Relaxed crystal structures

Y3Mg2TiS8 (R-3m), relaxed in r2SCAN:
{"group": "R-3m", "cell": {"a": 7.798, "c": 18.721}, "sites": [["Y", "9d", 0.5, 0, 0.5], ["Mg", "6c", 0, 0, 0.3751], ["Ti", "3a", 0, 0, 0], ["S", "6c", 0, 0, 0.2456], ["S", "18h", 0.1555, 0.8445, 0.0785]]}

MgFeRhS4 (Imma), relaxed in r2SCAN:
{"group": "Imma", "cell": {"a": 7.042, "b": 7.178, "c": 10.102}, "sites": [["Rh", "4a", 0, 0, 0], ["Mg", "4d", 0.25, 0.25, 0.75], ["Fe", "4e", 0, 0.25, 0.3652], ["S", "8h", 0, -0.001, 0.2359], ["S", "8i", 0.228, 0.25, 0]]}

MgFeScS4 (Imma), relaxed in r2SCAN:
{"group": "Imma", "cell": {"a": 7.34, "b": 7.368, "c": 10.406}, "sites": [["Sc", "4a", 0, 0, 0], ["Mg", "4d", 0.25, 0.25, 0.75], ["Fe", "4e", 0, 0.25, 0.3697], ["S", "8h", 0, -0.0045, 0.2466], ["S", "8i", 0.2462, 0.25, -0.0012]]}

MgFeIrS4 (Imma), relaxed in r2SCAN:
{"group": "Imma", "cell": {"a": 7.023, "b": 7.224, "c": 10.092}, "sites": [["Ir", "4a", 0, 0, 0], ["Mg", "4d", 0.25, 0.25, 0.75], ["Fe", "4e", 0, 0.25, 0.3635], ["S", "8h", 0, -0.0014, 0.2352], ["S", "8i", 0.2261, 0.25, 0.0001]]}

MgFeInS4 (Imma), relaxed in r2SCAN:
{"group": "Imma", "cell": {"a": 7.354, "b": 7.445, "c": 10.448}, "sites": [["In", "4a", 0, 0, 0], ["Mg", "4d", 0.25, 0.25, 0.75], ["Fe", "4e", 0, 0.25, 0.3682], ["S", "8h", 0, -0.0061, 0.2502], ["S", "8i", 0.2499, 0.25, -0.0034]]}

MgFeGaS4 (I-4), relaxed in r2SCAN:
{"group": "I-4", "cell": {"a": 5.49, "c": 10.376}, "sites": [["Mg", "2a", 0, 0, 0], ["Ga", "2b", 0, 0, 0.5], ["Fe", "2c", 0, 0.5, 0.25], ["S", "8g", 0.2588, 0.2686, 0.1311]]}

Mg2FeAl3S8 (R3m), relaxed in r2SCAN:
{"group": "R3m", "cell": {"a": 7.164, "c": 17.789}, "sites": [["Mg", "3a", 0, 0, 0.001], ["Mg", "3a", 0, 0, 0.6266], ["Fe", "3a", 0, 0, 0.3815], ["Al", "9b", 0.4949, 0.5051, 0.5053], ["S", "3a", 0, 0, 0.2456], ["S", "3a", 0, 0, 0.7632], ["S", "9b", 0.1597, 0.8403, 0.0932], ["S", "9b", 0.8449, 0.1551, 0.9119]]}

Mg2FeRh3S8 (R3m), relaxed in r2SCAN:
{"group": "R3m", "cell": {"a": 7.177, "c": 17.251}, "sites": [["Mg", "3a", 0, 0, 0.001], ["Mg", "3a", 0, 0, 0.6167], ["Fe", "3a", 0, 0, 0.3787], ["Rh", "9b", 0.4985, 0.5015, 0.4989], ["S", "3a", 0, 0, 0.2378], ["S", "3a", 0, 0, 0.7635], ["S", "9b", 0.1612, 0.8388, 0.0902], ["S", "9b", 0.8495, 0.1505, 0.9071]]}

Mg2FeAl3S8 (Imm2), relaxed in r2SCAN:
{"group": "Imm2", "cell": {"a": 7.139, "b": 7.198, "c": 10.154}, "sites": [["Fe", "2a", 0, 0, 0.371], ["Al", "2b", 0, 0.5, 0.6372], ["Al", "4d", 0, 0.2518, 0.0024], ["Mg", "4c", 0.251, 0, 0.7528], ["S", "4d", 0, 0.2513, 0.2399], ["S", "4d", 0, 0.244, 0.765], ["S", "4c", 0.2358, 0, 1.0025], ["S", "4c", 0.2672, 0, 0.5033]]}

Mg3Fe2SnS8 (R-3m), relaxed in r2SCAN:
{"group": "R-3m", "cell": {"a": 7.305, "c": 18.166}, "sites": [["Mg", "9d", 0.5, 0, 0.5], ["Fe", "6c", 0, 0, 0.3695], ["Sn", "3a", 0, 0, 0], ["S", "6c", 0, 0, 0.2478], ["S", "18h", 0.1634, 0.8366, 0.0842]]}

MgNiAl4S8 (R3m), relaxed in r2SCAN:
{"group": "R3m", "cell": {"a": 7.123, "c": 17.395}, "sites": [["Ni", "3a", 0, 0, 0.001], ["Mg", "3a", 0, 0, 0.6241], ["Al", "3a", 0, 0, 0.3827], ["Al", "9b", 0.4945, 0.5055, 0.5046], ["S", "3a", 0, 0, 0.2478], ["S", "3a", 0, 0, 0.7617], ["S", "9b", 0.1554, 0.8446, 0.0904], ["S", "9b", 0.8495, 0.1505, 0.9158]]}

Mg2FeGa3S8 (Imm2), relaxed in r2SCAN:
{"group": "Imm2", "cell": {"a": 7.197, "b": 7.264, "c": 10.198}, "sites": [["Fe", "2a", 0, 0, 0.371], ["Ga", "2b", 0, 0.5, 0.6386], ["Ga", "4d", 0, 0.2516, 0.0024], ["Mg", "4c", 0.2533, 0, 0.7522], ["S", "4d", 0, 0.2518, 0.2427], ["S", "4d", 0, 0.2398, 0.7634], ["S", "4c", 0.2379, 0, 1.0005], ["S", "4c", 0.263, 0, 0.5034]]}

MgFeInS4 (P21/m), relaxed in r2SCAN:
{"group": "P2_1/m", "cell": {"a": 6.61, "b": 3.832, "c": 12.465, "beta": 89.51}, "sites": [["Mg", "2e", 0.2525, 0.25, -0.0019], ["Fe", "2e", 0.5821, 0.25, 0.2925], ["In", "2e", 0.0821, 0.75, 0.2907], ["S", "2e", 0.5811, 0.25, 0.1168], ["S", "2e", 0.0859, 0.75, 0.1001], ["S", "2e", 0.437, 0.75, 0.3622], ["S", "2e", 0.8983, 0.25, 0.375]]}
